Relaxed structures: Fm-3m HfB12(110) on P21/c TaON(100)

2 cells of HfB12(110) on 3 of TaON(100), with [1-10] along [001]; the film is strained by +2.5% and −0.6% in the plane and −0.5% along its normal. The learned potential PET-MAD placed the film on the substrate, for up to three pairs of terminations. DFT then relaxed up to 6 Å on each side of the interface, with the rest of the substrate held and the rest of the film rigid, and the same atoms of each slab alone.

The interface (96 B, 8 Hf, 48 N, 48 O and 48 Ta atoms), relaxed in r2SCAN+rVV10:
248
Lattice="0 5.1739 0 -15.094 0 0 0 0 43.2" pbc="T T F"
O -13.925 0.209 6.879
O -8.894 0.209 6.879
O -3.862 0.209 6.879
O -13.745 2.797 6.878
O -8.714 2.797 6.878
O -3.683 2.797 6.878
Ta -12.937 1.401 8.02
Ta -7.905 1.401 8.02
Ta -2.874 1.401 8.02
Ta -14.736 3.987 8.024
Ta -9.705 3.987 8.024
Ta -4.674 3.987 8.024
N -11.327 0.172 8.611
N -6.296 0.172 8.611
N -1.264 0.172 8.611
N -11.315 2.757 8.614
N -6.283 2.757 8.614
N -1.252 2.757 8.614
N -13.799 0.059 9.365
N -8.768 0.059 9.365
N -3.737 0.059 9.365
N -13.874 2.645 9.366
N -8.843 2.645 9.366
N -3.812 2.645 9.366
Ta -10.34 1.399 9.98
Ta -5.309 1.399 9.98
Ta -0.277 1.399 9.98
Ta -12.301 3.986 9.978
Ta -7.27 3.986 9.978
Ta -2.238 3.986 9.978
O -11.699 2.288 11.106
O -6.667 2.288 11.106
O -1.636 2.288 11.106
O -10.943 4.875 11.105
O -5.911 4.875 11.105
O -0.88 4.875 11.105
O -14.236 1.373 11.759
O -9.205 1.373 11.759
O -4.174 1.373 11.759
O -13.435 3.96 11.758
O -8.403 3.96 11.758
O -3.372 3.96 11.758
Ta -12.803 2.242 12.863
Ta -7.772 2.242 12.863
Ta -2.74 2.242 12.863
Ta -14.869 4.829 12.863
Ta -9.838 4.829 12.863
Ta -4.807 4.829 12.863
N -11.352 0.995 13.594
N -6.321 0.995 13.594
N -1.29 0.995 13.594
N -11.289 3.582 13.594
N -6.257 3.582 13.594
N -1.226 3.582 13.594
N -13.804 0.886 14.153
N -8.773 0.886 14.153
N -3.742 0.886 14.153
N -13.868 3.473 14.153
N -8.837 3.473 14.153
N -3.805 3.473 14.153
Ta -10.287 2.226 14.884
Ta -5.256 2.226 14.884
Ta -0.225 2.226 14.884
Ta -12.354 4.813 14.884
Ta -7.322 4.813 14.884
Ta -2.291 4.813 14.884
O -10.926 0.496 16.009
O -5.895 0.496 16.009
O -0.864 0.496 16.009
O -11.715 3.083 16.009
O -6.683 3.083 16.009
O -1.652 3.083 16.009
O -14.23 2.208 16.626
O -9.199 2.208 16.626
O -4.168 2.208 16.626
O -13.442 4.795 16.626
O -8.411 4.795 16.626
O -3.379 4.795 16.626
Ta -14.869 0.478 17.751
Ta -9.838 0.478 17.751
Ta -4.807 0.478 17.751
Ta -12.803 3.065 17.751
Ta -7.772 3.065 17.751
Ta -2.74 3.065 17.751
N -11.352 1.818 18.482
N -6.321 1.818 18.482
N -1.29 1.818 18.482
N -11.289 4.405 18.482
N -6.257 4.405 18.482
N -1.226 4.405 18.482
N -13.804 1.709 19.041
N -8.773 1.709 19.041
N -3.742 1.709 19.041
N -13.868 4.296 19.041
N -8.837 4.296 19.041
N -3.805 4.296 19.041
Ta -12.354 0.463 19.772
Ta -7.322 0.463 19.772
Ta -2.291 0.463 19.772
Ta -10.287 3.049 19.772
Ta -5.256 3.049 19.772
Ta -0.225 3.049 19.772
O -10.927 1.324 20.905
O -5.875 1.311 20.884
O -0.847 1.326 20.883
O -11.718 3.907 20.909
O -6.691 3.922 20.889
O -1.656 3.917 20.89
O -13.444 0.428 21.529
O -3.394 0.442 21.51
O -8.416 0.464 21.528
O -14.204 3.018 21.534
O -9.205 3.046 21.525
O -4.147 3.03 21.516
Ta -14.833 1.332 22.629
Ta -4.788 1.341 22.637
Ta -2.781 3.941 22.637
Ta -7.782 3.961 22.627
Ta -9.87 1.356 22.665
Ta -12.797 3.897 22.672
N -6.287 2.666 23.21
N -1.223 0.071 23.272
N -1.308 2.65 23.265
N -11.319 0.066 23.366
N -6.24 0.067 23.351
N -11.367 2.637 23.383
N -8.795 0.072 23.994
N -3.752 0.066 24.001
N -8.81 2.646 23.965
N -3.799 2.641 24.045
N -13.862 5.16 24.012
N -13.875 2.587 24.051
Ta -7.257 1.446 24.516
Ta -2.276 1.34 24.557
Ta -0.292 3.914 24.55
Ta -10.274 3.951 24.599
Ta -12.444 1.267 24.724
Ta -5.281 3.928 24.696
O -6.612 2.939 25.621
O -1.317 2.601 25.816
O -1.388 5.13 25.793
O -11.252 0.02 25.888
O -6.199 0.399 25.871
O -11.315 2.678 25.864
B -13.746 0.92 27.199
B -11.488 2.949 27.241
B -1.121 2.923 27.211
B -4.157 3.387 27.177
B -1.553 4.91 27.242
B -6.274 0.77 27.259
B -10.998 4.994 27.314
B -8.619 3.235 27.366
B -9.128 4.793 27.375
B -3.478 4.865 27.427
B -5.263 2.231 27.827
B -14.815 2.247 27.904
B -7.378 2.182 27.865
B -12.843 2.264 27.942
B -2.511 3.566 28.003
B -7.752 0.416 28.131
B -0.134 0.462 28.081
B -10.155 3.606 28.098
B -12.367 0.549 28.222
B -4.818 0.532 28.223
B -6.298 4.749 28.73
B -13.812 4.787 28.802
B -6.305 3.056 28.905
B -13.836 3.104 29.027
Hf -2.417 1.25 29.142
Hf -10.068 1.239 29.176
B -4.947 2.023 29.624
B -12.538 2.096 29.742
B -7.59 2.103 29.715
B -2.507 3.807 29.729
B -0.022 0.396 29.826
B -0.022 2.138 29.753
B -10.103 3.805 29.791
B -5.108 0.303 29.905
B -12.574 0.366 29.904
B -7.526 0.352 29.858
B -8.801 2.922 30.623
B -3.772 2.878 30.578
B -1.237 2.942 30.646
B -1.241 4.698 30.634
B -13.845 1.284 30.693
B -6.291 1.338 30.677
B -11.361 2.92 30.663
B -3.84 4.632 30.659
B -11.36 4.677 30.679
B -8.77 4.678 30.654
B -10.066 0.388 31.515
B -2.53 0.381 31.499
B -10.07 2.069 31.541
B -2.524 2.061 31.531
Hf -13.854 3.933 31.614
Hf -6.354 3.917 31.673
B -13.846 1.287 32.384
B -6.299 1.287 32.384
B -11.333 2.95 32.446
B -3.786 2.95 32.446
B -8.812 2.951 32.444
B -1.265 2.951 32.444
B -11.331 4.71 32.428
B -8.814 4.712 32.429
B -3.784 4.71 32.428
B -1.267 4.712 32.429
B -12.534 0.397 33.211
B -7.609 0.396 33.216
B -4.987 0.397 33.211
B -0.062 0.396 33.216
B -12.532 2.135 33.29
B -7.611 2.137 33.289
B -4.985 2.135 33.29
B -0.064 2.137 33.289
B -10.072 3.812 33.362
B -2.525 3.812 33.362
Hf -10.085 1.194 33.886
Hf -2.538 1.194 33.886
B -13.845 3.064 34.01
B -6.298 3.064 34.01
B -13.843 4.754 34.028
B -6.296 4.754 34.028
B -12.535 0.463 34.97
B -7.6 0.461 34.976
B -4.987 0.463 34.97
B -0.053 0.461 34.976
B -14.938 2.229 35.108
B -12.744 2.229 35.104
B -7.391 2.229 35.108
B -5.197 2.229 35.104
B -10.065 3.725 35.106
B -2.518 3.725 35.106
B -13.841 1.141 35.886
B -6.294 1.141 35.886
B -11.407 4.774 35.924
B -8.721 4.771 35.94
B -3.86 4.774 35.924
B -1.174 4.771 35.94
B -11.513 3.107 35.978
B -8.62 3.105 35.988
B -3.966 3.107 35.978
B -1.073 3.105 35.988
B -10.067 2.234 36.24
B -2.52 2.234 36.24
B -10.065 0.533 36.331
B -2.518 0.533 36.331
Hf -13.842 4.01 36.258
Hf -6.295 4.01 36.258

The strained slab of Fm-3m HfB12(110) alone (96 B and 8 Hf atoms), relaxed in r2SCAN+rVV10:
104
Lattice="0 5.1739 0 -15.094 0 0 0 0 22.4" pbc="T T F"
B -10.749 4.878 6.606
B -9.024 4.911 6.616
B -3.227 4.91 6.614
B -1.502 4.879 6.607
B -11.336 3.333 6.694
B -0.914 3.334 6.694
B -8.391 3.393 6.677
B -3.86 3.392 6.677
B -13.673 1.001 6.797
B -6.126 1.006 6.781
B -7.146 2.369 7.132
B -5.105 2.369 7.133
B -14.797 2.301 7.171
B -12.547 2.3 7.172
B -12.158 0.496 7.327
B -0.094 0.498 7.329
B -7.635 0.546 7.356
B -4.618 0.543 7.354
B -9.871 3.599 7.509
B -2.38 3.598 7.509
B -13.673 4.864 7.997
B -6.126 4.907 8.058
B -13.672 3.179 8.166
B -6.126 3.22 8.239
Hf -9.93 1.333 8.398
Hf -2.325 1.333 8.398
B -14.98 0.472 9.111
B -12.366 0.473 9.109
B -7.46 0.498 9.118
B -4.792 0.5 9.116
B -14.89 2.248 9.08
B -12.457 2.249 9.082
B -7.364 2.256 9.067
B -4.89 2.257 9.07
B -9.901 3.761 9.182
B -2.351 3.761 9.181
B -11.161 4.787 9.947
B -3.602 4.793 9.95
B -1.09 4.786 9.948
B -13.673 1.266 9.969
B -6.126 1.272 9.965
B -11.269 3.037 10.001
B -8.535 3.044 10.003
B -3.717 3.045 10.005
B -0.984 3.036 9.999
B -8.648 4.792 9.951
B -9.903 0.505 10.814
B -2.347 0.505 10.814
B -9.902 2.194 10.785
B -2.349 2.194 10.785
Hf -13.661 3.984 10.963
Hf -6.114 3.985 10.964
B -13.672 1.364 11.7
B -6.125 1.364 11.7
B -11.157 4.787 11.744
B -8.64 4.789 11.746
B -3.611 4.787 11.744
B -1.093 4.789 11.746
B -11.159 3.027 11.762
B -8.639 3.028 11.761
B -3.612 3.027 11.762
B -1.092 3.028 11.761
B -14.983 0.473 12.532
B -12.361 0.474 12.527
B -7.436 0.473 12.532
B -4.814 0.474 12.527
B -14.984 2.214 12.606
B -12.358 2.212 12.607
B -7.437 2.214 12.606
B -4.811 2.212 12.607
B -9.899 3.889 12.678
B -2.352 3.889 12.678
Hf -9.912 1.271 13.203
Hf -2.365 1.271 13.203
B -13.671 3.142 13.326
B -6.124 3.142 13.326
B -13.67 4.831 13.344
B -6.123 4.831 13.344
B -14.974 0.538 14.293
B -12.361 0.54 14.287
B -7.427 0.538 14.293
B -4.814 0.54 14.287
B -14.765 2.306 14.425
B -12.571 2.306 14.421
B -7.218 2.306 14.425
B -5.024 2.306 14.421
B -9.892 3.803 14.423
B -2.345 3.803 14.423
B -13.668 1.218 15.203
B -6.121 1.218 15.203
B -11.233 4.851 15.241
B -3.686 4.851 15.241
B -11.339 3.184 15.294
B -8.446 3.183 15.304
B -3.792 3.184 15.294
B -0.899 3.183 15.304
B -8.547 4.848 15.257
B -1 4.848 15.257
B -9.891 0.611 15.647
B -2.344 0.611 15.647
B -9.894 2.311 15.557
B -2.347 2.311 15.557
Hf -13.669 4.087 15.575
Hf -6.122 4.087 15.575

The interface (96 B, 8 Hf, 48 N, 48 O and 48 Ta atoms), relaxed in r2SCAN+rVV10:
248
Lattice="0 5.1739 0 -15.094 0 0 0 0 43.2" pbc="T T F"
O -13.925 0.209 6.564
O -8.894 0.209 6.564
O -3.862 0.209 6.564
O -13.745 2.797 6.563
O -8.714 2.797 6.563
O -3.683 2.797 6.563
Ta -12.937 1.401 7.706
Ta -7.905 1.401 7.706
Ta -2.874 1.401 7.706
Ta -14.736 3.987 7.709
Ta -9.705 3.987 7.709
Ta -4.674 3.987 7.709
N -11.327 0.172 8.296
N -6.296 0.172 8.296
N -1.264 0.172 8.296
N -11.315 2.757 8.299
N -6.283 2.757 8.299
N -1.252 2.757 8.299
N -13.799 0.059 9.051
N -8.768 0.059 9.051
N -3.737 0.059 9.051
N -13.874 2.645 9.052
N -8.843 2.645 9.052
N -3.812 2.645 9.052
Ta -10.34 1.399 9.665
Ta -5.309 1.399 9.665
Ta -0.277 1.399 9.665
Ta -12.301 3.986 9.664
Ta -7.27 3.986 9.664
Ta -2.238 3.986 9.664
O -11.699 2.288 10.791
O -6.667 2.288 10.791
O -1.636 2.288 10.791
O -10.943 4.875 10.79
O -5.911 4.875 10.79
O -0.88 4.875 10.79
O -14.236 1.373 11.444
O -9.205 1.373 11.444
O -4.174 1.373 11.444
O -13.435 3.96 11.443
O -8.403 3.96 11.443
O -3.372 3.96 11.443
Ta -12.803 2.242 12.548
Ta -7.772 2.242 12.548
Ta -2.74 2.242 12.548
Ta -14.869 4.829 12.548
Ta -9.838 4.829 12.548
Ta -4.807 4.829 12.548
N -11.352 0.995 13.279
N -6.321 0.995 13.279
N -1.29 0.995 13.279
N -11.289 3.582 13.279
N -6.257 3.582 13.279
N -1.226 3.582 13.279
N -13.804 0.886 13.838
N -8.773 0.886 13.838
N -3.742 0.886 13.838
N -13.868 3.473 13.838
N -8.837 3.473 13.838
N -3.805 3.473 13.838
Ta -10.287 2.226 14.57
Ta -5.256 2.226 14.57
Ta -0.225 2.226 14.57
Ta -12.354 4.813 14.57
Ta -7.322 4.813 14.57
Ta -2.291 4.813 14.57
O -10.926 0.496 15.694
O -5.895 0.496 15.694
O -0.864 0.496 15.694
O -11.715 3.083 15.694
O -6.683 3.083 15.694
O -1.652 3.083 15.694
O -14.23 2.208 16.312
O -9.199 2.208 16.312
O -4.168 2.208 16.312
O -13.442 4.795 16.312
O -8.411 4.795 16.312
O -3.379 4.795 16.312
Ta -14.869 0.478 17.436
Ta -9.838 0.478 17.436
Ta -4.807 0.478 17.436
Ta -12.803 3.065 17.436
Ta -7.772 3.065 17.436
Ta -2.74 3.065 17.436
N -11.352 1.818 18.167
N -6.321 1.818 18.167
N -1.29 1.818 18.167
N -11.289 4.405 18.167
N -6.257 4.405 18.167
N -1.226 4.405 18.167
N -13.804 1.709 18.726
N -8.773 1.709 18.726
N -3.742 1.709 18.726
N -13.868 4.296 18.726
N -8.837 4.296 18.726
N -3.805 4.296 18.726
Ta -12.354 0.463 19.458
Ta -7.322 0.463 19.458
Ta -2.291 0.463 19.458
Ta -10.287 3.049 19.458
Ta -5.256 3.049 19.458
Ta -0.225 3.049 19.458
O -10.922 1.311 20.577
O -5.892 1.317 20.571
O -0.87 1.325 20.605
O -11.723 3.909 20.587
O -6.695 3.9 20.573
O -1.645 3.902 20.59
O -8.408 0.444 21.204
O -3.372 0.446 21.188
O -13.462 0.454 21.224
O -14.247 3.038 21.223
O -9.2 3.035 21.201
O -4.167 3.038 21.197
Ta -9.85 1.301 22.313
Ta -4.799 1.312 22.282
Ta -12.821 3.937 22.32
Ta -7.748 3.91 22.31
Ta -2.67 3.896 22.33
Ta -14.917 1.347 22.378
N -6.215 0.025 22.985
N -11.356 2.631 23.001
N -6.333 2.624 23.035
N -11.314 0.059 23.058
N -1.303 0.082 23.095
N -1.241 2.666 23.127
N -8.79 2.556 23.61
N -3.746 2.574 23.603
N -8.807 5.161 23.65
N -3.789 5.162 23.595
N -13.832 0.035 23.68
N -13.809 2.613 23.667
Ta -10.281 3.851 24.223
Ta -5.185 3.889 24.229
Ta -7.37 1.325 24.293
Ta -0.14 3.95 24.336
Ta -2.445 1.266 24.422
Ta -12.337 1.371 24.409
O -0.766 0.839 25.416
O -5.681 2.067 25.441
O -6.663 4.603 25.358
O -11.145 2.572 25.53
O -11.098 5.146 25.532
O -1.888 3.339 25.593
B -8.101 2.305 26.397
B -14.417 3.245 26.399
B -3.514 0.4 26.46
B -0.241 1.603 26.491
B -7.149 3.885 26.487
B -13.599 1.728 26.746
B -6.365 2.311 26.681
B -1.032 3.178 26.728
B -10.437 4.834 26.721
B -8.906 3.833 26.918
Hf -11.374 2.52 27.616
B -7.464 1.28 27.697
Hf -3.582 2.749 27.706
B -14.997 4.26 27.716
B -7.638 4.804 27.75
B -14.754 0.742 27.769
B -3.666 0.182 28.125
B -8.866 2.257 28.098
B -13.585 3.317 28.073
B -6.19 3.676 28.133
B -1.131 1.818 28.166
B -11.062 5.16 28.246
B -6.008 1.984 28.326
B -1.272 3.514 28.403
B -13.558 1.667 28.486
B -8.624 3.843 28.667
B -10 1.171 29.027
B -12.377 4.274 29.012
B -4.947 4.47 29.045
B -2.361 1.01 29.065
B -4.866 1.071 29.133
B -7.402 2.598 29.133
B -14.933 2.783 29.131
B -2.449 4.429 29.13
B -12.342 0.872 29.241
B -9.803 4.661 29.433
B -3.613 1.895 30.033
B -11.178 3.563 30.047
B -3.681 3.575 30.032
B -11.157 1.896 30.099
Hf -15.076 0.094 30.216
Hf -7.275 0.174 30.252
B -9.815 0.929 30.782
B -14.935 2.732 30.84
B -7.395 2.689 30.844
B -12.525 4.458 30.834
B -4.906 1.025 30.931
B -2.343 1.01 30.877
B -4.953 4.435 30.9
B -2.381 4.418 30.909
B -12.411 1.032 30.994
B -9.97 4.39 31.046
B -8.685 1.832 31.709
B -1.138 1.832 31.709
B -8.682 3.595 31.709
B -1.135 3.595 31.709
B -11.183 0.124 31.782
B -3.636 0.124 31.782
B -13.667 1.838 31.794
B -6.119 1.838 31.794
B -13.663 3.587 31.795
B -6.116 3.587 31.795
Hf -11.086 2.718 32.472
Hf -3.539 2.718 32.472
B -14.969 0.97 32.617
B -7.422 0.97 32.617
B -14.967 4.458 32.616
B -7.42 4.458 32.616
B -11.225 0.12 33.446
B -3.678 0.12 33.446
B -8.738 1.835 33.465
B -1.191 1.835 33.465
B -8.734 3.593 33.465
B -1.187 3.593 33.465
B -13.732 1.821 33.643
B -6.185 1.821 33.643
B -13.736 3.603 33.645
B -6.189 3.603 33.645
B -9.984 1.028 34.298
B -2.437 1.028 34.298
B -9.983 4.394 34.3
B -2.436 4.394 34.3
B -12.454 1.003 34.429
B -4.907 1.003 34.429
B -12.463 4.427 34.433
B -4.916 4.427 34.433
B -15.059 2.708 34.511
B -7.512 2.708 34.511
Hf -7.63 0.128 34.883
Hf -0.083 0.128 34.883
B -11.219 1.661 35.634
B -3.672 1.661 35.634
B -11.224 3.756 35.636
B -3.677 3.756 35.636
B -12.323 0.126 35.916
B -4.776 0.126 35.916
B -8.594 2.704 35.942
B -1.047 2.704 35.942
B -9.574 1.146 36.065
B -2.027 1.146 36.065
B -9.575 4.273 36.07
B -2.028 4.273 36.07
B -10.873 0.118 36.647
B -3.326 0.118 36.647

The strained slab of Fm-3m HfB12(110) alone (96 B and 8 Hf atoms), relaxed in r2SCAN+rVV10:
104
Lattice="0 5.1739 0 -15.094 0 0 0 0 24" pbc="T T F"
B -2.341 1.079 6.83
B -5.413 1.4 6.964
B -14.555 1.896 7.04
B -3.884 0.599 7.108
B -8.93 1.428 7.059
B -0.61 0.666 7.177
B -6.237 2.779 7.249
B -8.262 2.894 7.162
B -13.523 3.071 7.306
B -7.187 0.951 7.4
B -1.255 2.269 7.351
B -10.235 0.528 7.501
B -7.251 4.217 7.543
B -15.056 4.134 7.623
Hf -11.127 2.78 8.248
Hf -3.672 2.686 8.284
B -11.171 0.184 8.749
B -13.63 2.01 8.722
B -1.188 3.398 8.745
B -3.662 0.116 8.753
B -8.525 1.851 8.836
B -8.403 3.636 8.848
B -6.173 1.786 8.869
B -6.201 3.575 8.869
B -13.728 3.715 8.857
B -1.044 1.683 8.965
B -12.442 1.133 9.606
B -2.383 4.306 9.584
B -9.754 4.424 9.621
B -9.8 1.037 9.661
B -4.943 0.97 9.734
B -4.941 4.385 9.679
B -12.465 4.518 9.681
B -2.303 0.881 9.751
B -7.341 2.646 9.839
B -14.903 2.653 9.768
B -11.13 1.917 10.522
B -11.117 3.607 10.511
B -3.626 1.826 10.577
B -3.63 3.513 10.581
Hf -14.964 0.127 10.764
Hf -7.392 0.08 10.776
B -12.438 1.024 11.429
B -14.907 2.709 11.434
B -9.85 4.432 11.441
B -2.314 4.417 11.39
B -9.883 1.032 11.46
B -4.897 0.997 11.508
B -2.337 0.996 11.488
B -7.356 2.69 11.473
B -12.413 4.42 11.476
B -4.886 4.399 11.489
B -11.15 0.123 12.337
B -3.603 0.123 12.337
B -13.633 1.837 12.348
B -8.651 1.831 12.264
B -6.086 1.837 12.348
B -1.104 1.831 12.264
B -13.63 3.586 12.35
B -8.649 3.594 12.264
B -6.083 3.586 12.35
B -1.102 3.594 12.264
Hf -11.052 2.717 13.027
Hf -3.505 2.717 13.027
B -14.935 0.969 13.172
B -7.388 0.969 13.172
B -14.934 4.457 13.17
B -7.386 4.457 13.17
B -11.191 0.119 14.001
B -3.644 0.119 14.001
B -8.704 1.834 14.02
B -1.157 1.834 14.02
B -8.701 3.592 14.02
B -1.154 3.592 14.02
B -13.699 1.82 14.197
B -6.152 1.82 14.197
B -13.702 3.602 14.199
B -6.155 3.602 14.199
B -9.95 1.027 14.852
B -2.403 1.027 14.852
B -9.949 4.393 14.854
B -2.402 4.393 14.854
B -12.421 1.002 14.983
B -4.874 1.002 14.983
B -12.43 4.426 14.987
B -4.883 4.426 14.987
B -15.026 2.707 15.066
B -7.479 2.707 15.066
Hf -7.596 0.127 15.438
Hf -0.049 0.127 15.438
B -11.185 1.66 16.188
B -3.638 1.66 16.188
B -11.191 3.755 16.19
B -3.644 3.755 16.19
B -12.29 0.125 16.47
B -4.743 0.125 16.47
B -8.561 2.703 16.496
B -1.014 2.703 16.496
B -9.54 1.145 16.62
B -1.993 1.145 16.62
B -9.541 4.272 16.624
B -1.994 4.272 16.624
B -10.84 0.117 17.201
B -3.293 0.117 17.201

The interface (96 B, 8 Hf, 48 N, 48 O and 48 Ta atoms), relaxed in r2SCAN+rVV10:
248
Lattice="0 5.1739 0 -15.094 0 0 0 0 43.2" pbc="T T F"
O -13.925 0.209 6.83
O -8.894 0.209 6.83
O -3.862 0.209 6.83
O -13.745 2.797 6.83
O -8.714 2.797 6.83
O -3.683 2.797 6.83
Ta -12.937 1.401 7.972
Ta -7.905 1.401 7.972
Ta -2.874 1.401 7.972
Ta -14.736 3.987 7.975
Ta -9.705 3.987 7.975
Ta -4.674 3.987 7.975
N -11.327 0.172 8.563
N -6.296 0.172 8.563
N -1.264 0.172 8.563
N -11.315 2.757 8.565
N -6.283 2.757 8.565
N -1.252 2.757 8.565
N -13.799 0.059 9.317
N -8.768 0.059 9.317
N -3.737 0.059 9.317
N -13.874 2.645 9.318
N -8.843 2.645 9.318
N -3.812 2.645 9.318
Ta -10.34 1.399 9.932
Ta -5.309 1.399 9.932
Ta -0.277 1.399 9.932
Ta -12.301 3.986 9.93
Ta -7.27 3.986 9.93
Ta -2.238 3.986 9.93
O -11.699 2.288 11.058
O -6.667 2.288 11.058
O -1.636 2.288 11.058
O -10.943 4.875 11.057
O -5.911 4.875 11.057
O -0.88 4.875 11.057
O -14.236 1.373 11.711
O -9.205 1.373 11.711
O -4.174 1.373 11.711
O -13.435 3.96 11.709
O -8.403 3.96 11.709
O -3.372 3.96 11.709
Ta -12.803 2.242 12.814
Ta -7.772 2.242 12.814
Ta -2.74 2.242 12.814
Ta -14.869 4.829 12.814
Ta -9.838 4.829 12.814
Ta -4.807 4.829 12.814
N -11.352 0.995 13.546
N -6.321 0.995 13.546
N -1.29 0.995 13.546
N -11.289 3.582 13.546
N -6.257 3.582 13.546
N -1.226 3.582 13.546
N -13.804 0.886 14.105
N -8.773 0.886 14.105
N -3.742 0.886 14.105
N -13.868 3.473 14.105
N -8.837 3.473 14.105
N -3.805 3.473 14.105
Ta -10.287 2.226 14.836
Ta -5.256 2.226 14.836
Ta -0.225 2.226 14.836
Ta -12.354 4.813 14.836
Ta -7.322 4.813 14.836
Ta -2.291 4.813 14.836
O -10.926 0.496 15.96
O -5.895 0.496 15.96
O -0.864 0.496 15.96
O -11.715 3.083 15.96
O -6.683 3.083 15.96
O -1.652 3.083 15.96
O -14.23 2.208 16.578
O -9.199 2.208 16.578
O -4.168 2.208 16.578
O -13.442 4.795 16.578
O -8.411 4.795 16.578
O -3.379 4.795 16.578
Ta -14.869 0.478 17.702
Ta -9.838 0.478 17.702
Ta -4.807 0.478 17.702
Ta -12.803 3.065 17.702
Ta -7.772 3.065 17.702
Ta -2.74 3.065 17.702
N -11.352 1.818 18.434
N -6.321 1.818 18.434
N -1.29 1.818 18.434
N -11.289 4.405 18.434
N -6.257 4.405 18.434
N -1.226 4.405 18.434
N -13.804 1.709 18.993
N -8.773 1.709 18.993
N -3.742 1.709 18.993
N -13.868 4.296 18.993
N -8.837 4.296 18.993
N -3.805 4.296 18.993
Ta -12.354 0.463 19.724
Ta -7.322 0.463 19.724
Ta -2.291 0.463 19.724
Ta -10.287 3.049 19.724
Ta -5.256 3.049 19.724
Ta -0.225 3.049 19.724
O -5.891 1.317 20.828
O -6.697 3.909 20.836
O -1.643 3.912 20.841
O -10.931 1.326 20.851
O -0.858 1.327 20.854
O -11.722 3.911 20.851
O -4.149 3.025 21.444
O -13.444 0.443 21.495
O -8.445 0.43 21.498
O -3.384 0.439 21.451
O -14.21 3.025 21.492
O -9.189 3.01 21.49
Ta -14.842 1.328 22.593
Ta -9.794 1.338 22.644
Ta -4.818 1.328 22.558
Ta -12.804 3.901 22.607
Ta -7.833 3.921 22.635
Ta -2.745 3.924 22.558
N -6.303 0.061 23.199
N -6.358 2.617 23.203
N -11.262 0.049 23.269
N -1.231 0.065 23.25
N -11.339 2.644 23.266
N -1.253 2.681 23.264
N -3.775 0.016 23.892
N -3.744 2.595 23.886
N -13.898 5.161 23.943
N -13.829 2.583 24
N -8.784 2.591 24.033
N -8.8 0.031 24.059
Ta -5.274 3.913 24.407
Ta -2.27 1.334 24.457
Ta -12.333 1.297 24.589
Ta -7.173 1.316 24.633
Ta -10.341 3.922 24.6
Ta -0.266 3.919 24.61
O -11.8 4.853 25.649
O -11.355 2.483 25.731
O -5.99 2.55 25.723
O -1.546 5.077 25.729
O -1.205 2.413 25.764
O -6.093 5.091 25.752
B -1.267 0.102 27.163
B -1.437 2.043 27.188
Hf -12.56 3.553 27.196
Hf -5.341 3.742 27.39
B -9.029 0.197 27.468
B -8.927 1.898 27.455
B -14.903 4.352 27.595
B -12.807 1.282 27.809
B -2.872 2.822 27.798
B -10.387 4.476 27.831
B -10.282 2.811 27.926
B -7.631 2.848 27.889
B -7.635 4.533 27.915
B -2.8 4.521 27.925
B -5.2 1.068 28.039
B -15.076 2.697 28.011
B -1.371 3.684 28.43
B -13.744 0.089 28.558
B -11.707 0.168 28.622
B -11.495 1.933 28.721
B -8.988 3.778 28.697
B -6.473 0.238 28.795
B -3.917 0.242 28.77
B -6.43 2.003 28.778
B -3.968 2.007 28.767
B -14.069 1.788 28.935
Hf -1.694 1.131 29.664
B -12.726 2.778 29.676
B -5.192 2.877 29.733
B -12.731 4.451 29.715
B -5.188 4.566 29.734
Hf -8.737 1.107 29.804
B -14.094 0.297 30.341
B -1.39 3.682 30.276
B -11.435 0.206 30.445
B -8.955 3.714 30.406
B -11.413 1.941 30.488
B -6.477 0.242 30.561
B -3.878 0.244 30.551
B -13.97 1.999 30.616
B -6.463 2.009 30.567
B -3.896 2.004 30.558
B -0.189 4.627 31.203
B -10.208 2.802 31.299
B -7.7 2.824 31.32
B -2.635 2.816 31.279
B -0.14 2.853 31.311
B -10.23 4.575 31.289
B -7.682 4.581 31.327
B -2.637 4.579 31.274
B -12.727 1.04 31.387
B -5.173 1.096 31.415
B -8.952 0.252 32.198
B -1.405 0.252 32.198
B -8.954 1.928 32.197
B -1.407 1.928 32.197
Hf -12.728 3.678 32.194
Hf -5.181 3.678 32.194
B -12.727 1.097 33.079
B -5.179 1.097 33.079
B -10.216 2.806 33.082
B -7.69 2.805 33.081
B -2.669 2.806 33.082
B -0.143 2.805 33.081
B -10.266 4.569 33.069
B -7.639 4.568 33.069
B -2.719 4.569 33.069
B -0.092 4.568 33.069
B -14.046 1.947 33.902
B -11.403 1.945 33.902
B -6.499 1.947 33.902
B -3.856 1.945 33.902
B -8.953 3.782 33.911
B -1.406 3.782 33.911
B -14.014 0.199 33.983
B -11.438 0.199 33.983
B -6.467 0.199 33.983
B -3.891 0.199 33.983
Hf -8.953 1.083 34.541
Hf -1.406 1.083 34.541
B -12.726 4.418 34.757
B -5.179 4.418 34.757
B -12.726 2.718 34.941
B -5.179 2.718 34.941
B -8.96 4.072 35.627
B -1.413 4.072 35.627
B -14.223 1.918 35.667
B -11.229 1.915 35.669
B -6.676 1.918 35.667
B -3.682 1.915 35.669
B -13.7 0.124 35.912
B -11.761 0.122 35.918
B -6.153 0.124 35.912
B -4.213 0.122 35.918
B -12.727 1.519 36.311
B -5.18 1.519 36.311
B -9.799 2.712 36.322
B -8.104 2.717 36.322
B -2.252 2.712 36.322
B -0.557 2.717 36.322
B -14.965 4.289 36.286
B -10.508 4.27 36.287
B -7.418 4.289 36.286
B -2.961 4.27 36.287
